Relaxed structures from a DFT study of the reaction Cl* + H* → HCl(g) (recombinative desorption; both atoms leave one Ge atom) with both atoms from the first of two neighbouring top atoms that aren't dimerised (GeH-Cl and GeH-H) on otherwise H-covered Ge(001)-2×1, strained by +1.5% in its plane

They can include metastable forms and reference structures, such as a clean host or a free molecule. Learned potentials proposed many of the starting structures, and made any amorphous part.

A slab (ClGe112H49), relaxed in r2SCAN+rVV10 with the first 64 atoms held:
162
Lattice="16.241 0 0 0 16.241 0 0 0 25" pbc="T T F"
H 2.03 0.848 6
H 6.09 0.848 6
H 10.151 0.848 6
H 14.211 0.848 6
H 2.03 3.212 6
H 6.09 3.212 6
H 10.151 3.212 6
H 14.211 3.212 6
H 2.03 4.908 6
H 6.09 4.908 6
H 10.151 4.908 6
H 14.211 4.908 6
H 2.03 7.272 6
H 6.09 7.272 6
H 10.151 7.272 6
H 14.211 7.272 6
H 2.03 8.969 6
H 6.09 8.969 6
H 10.151 8.969 6
H 14.211 8.969 6
H 2.03 11.333 6
H 6.09 11.333 6
H 10.151 11.333 6
H 14.211 11.333 6
H 2.03 13.029 6
H 6.09 13.029 6
H 10.151 13.029 6
H 14.211 13.029 6
H 2.03 15.393 6
H 6.09 15.393 6
H 10.151 15.393 6
H 14.211 15.393 6
Ge 2.03 2.03 6.987
Ge 6.09 2.03 6.987
Ge 10.151 2.03 6.987
Ge 14.211 2.03 6.987
Ge 2.03 6.09 6.987
Ge 6.09 6.09 6.987
Ge 10.151 6.09 6.987
Ge 14.211 6.09 6.987
Ge 2.03 10.151 6.987
Ge 6.09 10.151 6.987
Ge 10.151 10.151 6.987
Ge 14.211 10.151 6.987
Ge 2.03 14.211 6.987
Ge 6.09 14.211 6.987
Ge 10.151 14.211 6.987
Ge 14.211 14.211 6.987
Ge 0 2.03 8.387
Ge 4.06 2.03 8.387
Ge 8.12 2.03 8.387
Ge 12.181 2.03 8.387
Ge 0 6.09 8.387
Ge 4.06 6.09 8.387
Ge 8.12 6.09 8.387
Ge 12.181 6.09 8.387
Ge 0 10.151 8.387
Ge 4.06 10.151 8.387
Ge 8.12 10.151 8.387
Ge 12.181 10.151 8.387
Ge 0 14.211 8.387
Ge 4.06 14.211 8.387
Ge 8.12 14.211 8.387
Ge 12.181 14.211 8.387
Ge 4.094 0 9.781
Ge 8.088 0 9.78
Ge 12.214 0 9.779
Ge 16.209 0 9.779
Ge 4.084 4.055 9.769
Ge 8.101 4.065 9.789
Ge 12.201 4.065 9.789
Ge 16.215 4.055 9.769
Ge 4.089 8.12 9.778
Ge 8.083 8.121 9.78
Ge 12.217 8.12 9.782
Ge 16.209 8.121 9.776
Ge 4.084 12.186 9.769
Ge 8.101 12.176 9.789
Ge 12.201 12.176 9.789
Ge 16.215 12.186 9.769
Ge 2.031 0 11.083
Ge 10.151 0 11.084
Ge 2.029 4.057 11.081
Ge 10.15 4.099 11.137
Ge 2.028 8.12 11.084
Ge 10.148 8.121 11.083
Ge 10.151 12.142 11.138
Ge 2.029 12.183 11.081
Ge 6.079 4.04 11.239
Ge 14.221 4.044 11.242
Ge 6.08 12.201 11.239
Ge 14.221 12.196 11.242
Ge 6.092 0 11.272
Ge 14.211 0 11.269
Ge 6.084 8.121 11.268
Ge 14.217 8.12 11.267
Ge 2.03 2.029 12.427
Ge 10.153 2.034 12.433
Ge 2.027 6.087 12.423
Ge 2.028 10.153 12.423
Ge 2.03 14.211 12.427
Ge 10.152 14.207 12.433
Ge 10.157 6.156 12.505
Ge 10.157 10.085 12.506
Ge 6.09 2.031 12.72
Ge 14.213 2.03 12.716
Ge 6.069 6.054 12.679
Ge 14.228 6.057 12.68
Ge 6.069 10.187 12.679
Ge 14.227 10.183 12.68
Ge 6.09 14.21 12.72
Ge 14.212 14.21 12.716
Ge 0.13 2.03 13.982
Ge 3.929 2.031 13.984
Ge 8.254 2.031 13.989
Ge 12.053 2.03 13.988
Ge 8.196 6.049 13.988
Ge 0.125 6.085 13.972
Ge 3.928 6.085 13.972
Ge 12.117 6.087 13.99
Ge 0.125 10.155 13.97
Ge 3.928 10.155 13.973
Ge 8.195 10.193 13.988
Ge 12.116 10.153 13.991
Ge 0.13 14.211 13.982
Ge 3.929 14.209 13.984
Ge 8.253 14.212 13.989
Ge 12.053 14.209 13.987
Ge 0.778 0 15.221
Ge 3.281 0 15.221
Ge 8.902 0.001 15.229
Ge 11.405 0 15.228
Ge 0.777 4.062 15.219
Ge 3.279 4.062 15.22
Ge 8.907 4.051 15.246
Ge 11.416 4.066 15.228
Ge 0.771 8.12 15.203
Ge 3.277 8.12 15.204
Ge 0.776 12.179 15.218
Ge 3.278 12.178 15.221
Ge 8.907 12.191 15.245
Ge 11.415 12.175 15.229
Ge 7.806 8.121 15.255
Ge 12.291 8.12 15.343
H 6.292 8.121 15.564
H 13.707 8.119 15.944
H 11.288 8.12 16.494
H 0.262 -0.001 16.671
H 3.796 0.001 16.672
H 8.386 0 16.679
H 11.92 0 16.678
H 0.26 4.063 16.669
H 3.797 4.067 16.669
H 8.393 4.053 16.694
H 11.922 4.059 16.681
H 0.258 8.12 16.654
H 3.785 8.12 16.656
H 0.257 12.176 16.667
H 3.794 12.176 16.671
H 8.392 12.188 16.694
H 11.922 12.183 16.681
Cl 8.671 8.12 17.262

A slab (Ge112H48), relaxed in r2SCAN+rVV10 with the first 64 atoms held:
160
Lattice="16.241 0 0 0 16.241 0 0 0 25" pbc="T T F"
H 2.03 0.848 6
H 6.09 0.848 6
H 10.151 0.848 6
H 14.211 0.848 6
H 2.03 3.212 6
H 6.09 3.212 6
H 10.151 3.212 6
H 14.211 3.212 6
H 2.03 4.908 6
H 6.09 4.908 6
H 10.151 4.908 6
H 14.211 4.908 6
H 2.03 7.272 6
H 6.09 7.272 6
H 10.151 7.272 6
H 14.211 7.272 6
H 2.03 8.969 6
H 6.09 8.969 6
H 10.151 8.969 6
H 14.211 8.969 6
H 2.03 11.333 6
H 6.09 11.333 6
H 10.151 11.333 6
H 14.211 11.333 6
H 2.03 13.029 6
H 6.09 13.029 6
H 10.151 13.029 6
H 14.211 13.029 6
H 2.03 15.393 6
H 6.09 15.393 6
H 10.151 15.393 6
H 14.211 15.393 6
Ge 2.03 2.03 6.987
Ge 6.09 2.03 6.987
Ge 10.151 2.03 6.987
Ge 14.211 2.03 6.987
Ge 2.03 6.09 6.987
Ge 6.09 6.09 6.987
Ge 10.151 6.09 6.987
Ge 14.211 6.09 6.987
Ge 2.03 10.151 6.987
Ge 6.09 10.151 6.987
Ge 10.151 10.151 6.987
Ge 14.211 10.151 6.987
Ge 2.03 14.211 6.987
Ge 6.09 14.211 6.987
Ge 10.151 14.211 6.987
Ge 14.211 14.211 6.987
Ge 0 2.03 8.387
Ge 4.06 2.03 8.387
Ge 8.12 2.03 8.387
Ge 12.181 2.03 8.387
Ge 0 6.09 8.387
Ge 4.06 6.09 8.387
Ge 8.12 6.09 8.387
Ge 12.181 6.09 8.387
Ge 0 10.151 8.387
Ge 4.06 10.151 8.387
Ge 8.12 10.151 8.387
Ge 12.181 10.151 8.387
Ge 0 14.211 8.387
Ge 4.06 14.211 8.387
Ge 8.12 14.211 8.387
Ge 12.181 14.211 8.387
Ge 4.093 0 9.779
Ge 8.086 0 9.778
Ge 12.211 0 9.78
Ge 16.208 0 9.781
Ge 4.094 4.059 9.777
Ge 8.091 4.062 9.784
Ge 12.203 4.064 9.786
Ge 16.214 4.058 9.775
Ge 4.095 8.12 9.777
Ge 8.084 8.121 9.78
Ge 12.214 8.12 9.775
Ge 16.216 8.121 9.776
Ge 4.094 12.181 9.777
Ge 8.091 12.179 9.784
Ge 12.203 12.177 9.786
Ge 16.214 12.183 9.775
Ge 2.03 0 11.084
Ge 10.148 0 11.083
Ge 2.033 4.058 11.082
Ge 10.144 4.08 11.112
Ge 2.034 8.12 11.083
Ge 10.153 8.121 11.079
Ge 2.033 12.183 11.083
Ge 10.144 12.162 11.112
Ge 6.089 0 11.268
Ge 14.209 0 11.27
Ge 14.215 4.046 11.254
Ge 6.089 4.059 11.265
Ge 6.087 8.121 11.27
Ge 14.214 8.12 11.257
Ge 6.089 12.183 11.265
Ge 14.214 12.194 11.254
Ge 2.031 2.029 12.428
Ge 10.144 2.031 12.429
Ge 2.037 6.089 12.424
Ge 2.037 10.152 12.424
Ge 2.031 14.211 12.428
Ge 10.144 14.211 12.429
Ge 10.127 6.128 12.463
Ge 10.127 10.114 12.462
Ge 6.092 2.03 12.716
Ge 14.209 2.029 12.723
Ge 6.103 6.085 12.712
Ge 14.238 6.079 12.689
Ge 6.103 10.156 12.712
Ge 14.237 10.162 12.69
Ge 6.092 14.211 12.716
Ge 14.209 14.212 12.722
Ge 0.131 2.03 13.984
Ge 3.933 2.029 13.981
Ge 8.247 2.038 13.988
Ge 12.044 2.026 13.984
Ge 12.08 6.036 13.951
Ge 0.139 6.086 13.98
Ge 3.94 6.088 13.973
Ge 8.228 6.189 14.032
Ge 8.228 10.053 14.032
Ge 0.139 10.154 13.98
Ge 3.94 10.153 13.973
Ge 12.079 10.205 13.952
Ge 0.131 14.212 13.984
Ge 3.933 14.211 13.982
Ge 8.247 14.204 13.988
Ge 12.043 14.214 13.984
Ge 0.781 0 15.223
Ge 3.283 0 15.221
Ge 8.89 0 15.224
Ge 11.393 0 15.227
Ge 11.375 4.048 15.227
Ge 0.784 4.058 15.222
Ge 3.287 4.062 15.218
Ge 8.867 4.096 15.2
Ge 0.784 8.12 15.214
Ge 3.29 8.121 15.21
Ge 11.808 8.12 15.209
Ge 8.867 12.147 15.2
Ge 0.784 12.183 15.222
Ge 3.287 12.179 15.218
Ge 11.374 12.193 15.228
H 10.199 8.12 15.617
Ge 8.383 8.121 15.654
H 12.385 8.121 16.638
H 0.266 -0.001 16.674
H 3.797 0.001 16.673
H 8.381 0 16.677
H 11.913 0.001 16.675
H 0.268 4.064 16.672
H 3.8 4.064 16.67
H 8.389 4.06 16.665
H 11.907 4.071 16.672
H 0.27 8.12 16.666
H 3.8 8.122 16.663
H 0.268 12.175 16.672
H 3.799 12.178 16.67
H 8.389 12.181 16.665
H 11.906 12.172 16.672
